Relaxed structures from a DFT study of the aqueous half-reaction [RuOF4(HF)] + 2 e⁻ ⇌ [RuF5(OH)]²⁻

They can include metastable forms and fragments. Learned potentials proposed many of the starting structures.

A dissolved species (5 F, 1 H, 1 O and 1 Ru atoms, charge -2, triplet), relaxed in B3LYP-D4 in a continuum of water:
8
pbc="F F F"
Ru -0.25 -0.138 -0.021
F -2.237 -0.42 0.08
F -0.482 0.511 -1.81
F -0.038 -1.969 -0.706
F -0.439 1.696 0.662
F -0.113 -0.79 1.776
O 1.674 0.102 -0.132
H 1.887 1.008 0.151

A dissolved species (5 F, 1 H, 1 O and 1 Ru atoms, charge -2, singlet), relaxed in B3LYP-D4 in a continuum of water:
8
pbc="F F F"
Ru 0.029 -0.17 0.185
F 0.149 0.564 2.074
F 1.954 -0.183 0.056
F 0.23 -1.998 0.896
F -1.864 -0.467 0.407
F -0.097 -0.835 -1.726
O -0.158 1.555 -0.459
H -0.244 1.534 -1.433

A dissolved species with 12 outer waters (5 F, 25 H, 13 O and 1 Ru atoms, charge -2, triplet), relaxed in B3LYP-D4 in a continuum of water:
44
pbc="F F F"
Ru 0.899 -0.112 -0.625
F 0.497 1.617 0.242
F 1.313 -1.819 -1.49
F -0.953 -0.583 -0.542
F 0.514 0.761 -2.423
F 2.719 0.448 -0.792
O 1.263 -1 1.033
H 1.238 -0.41 1.811
O 1.337 0.44 3.556
H 0.766 1.244 3.42
H 1.768 0.551 4.416
O 1.745 -2.914 -3.897
H 2.701 -2.962 -4.044
H 1.646 -2.548 -2.989
O -0.139 2.523 2.742
H -1.108 2.339 2.686
H 0.175 2.299 1.842
O -2.369 -0.78 1.855
H -1.835 -0.77 1.037
H -1.746 -1.07 2.565
O -1.913 2.815 -0.355
H -2.136 2.404 -1.219
H -1.02 2.46 -0.169
O 0.561 -0.549 -4.807
H 1.005 -1.405 -4.615
H 0.613 -0.062 -3.955
O -2.228 -0.788 -4.568
H -2.335 -0.021 -3.97
H -1.256 -0.8 -4.729
O -2.021 1.533 -2.866
H -1.996 2.241 -3.527
H -1.076 1.286 -2.722
O -0.6 -1.622 3.823
H 0.083 -0.916 3.789
H -0.219 -2.35 3.281
O 0.442 -3.395 1.922
H 1.222 -3.919 2.156
H 0.802 -2.569 1.503
O -2.793 1.933 2.148
H -2.695 0.952 2.083
H -2.635 2.246 1.228
O 3.593 1.276 1.827
H 3.317 0.996 0.935
H 2.854 1.002 2.406

A dissolved species with 12 outer waters (5 F, 25 H, 13 O and 1 Ru atoms, charge -2, triplet), relaxed in B3LYP-D4 in a continuum of water:
44
pbc="F F F"
Ru -0.493 0.699 0.531
F -0.965 2.568 0.883
F -0.031 -1.197 0.181
F -2.279 0.19 0.907
F -1.026 0.972 -1.391
F 1.289 1.233 0.058
O 0.063 0.395 2.364
H 0.104 1.219 2.905
O -3.643 0.761 3.947
H -2.946 0.057 3.949
H -3.937 0.827 4.868
O 2.82 0.566 -2.129
H 2.515 1.072 -2.922
H 2.298 0.918 -1.38
O 2.959 -4.154 -2.037
H 2.505 -4.719 -2.679
H 2.429 -3.32 -2.021
O -2.357 3.093 3.166
H -2.842 2.27 3.417
H -1.972 2.905 2.283
O 0.157 2.58 4.115
H -0.78 2.838 3.922
H 0.14 2.217 5.013
O -0.792 -0.894 -3.264
H -0.925 -0.178 -2.594
H 0.053 -1.307 -2.968
O 1.984 1.951 -4.363
H 1.269 1.436 -4.817
H 2.7 2.016 -5.013
O -1.655 -1.126 3.783
H -1.219 -1.308 4.629
H -0.987 -0.614 3.254
O 1.509 -1.821 -1.994
H 1.021 -1.667 -1.157
H 2.058 -1.002 -2.104
O 2.403 -0.958 2.726
H 1.543 -0.484 2.597
H 2.298 -1.43 3.564
O -0.076 0.526 -5.468
H 0.21 -0.102 -6.148
H -0.363 -0.037 -4.7
O -1.951 -2.628 -1.234
H -1.34 -2.194 -0.608
H -1.749 -2.166 -2.071
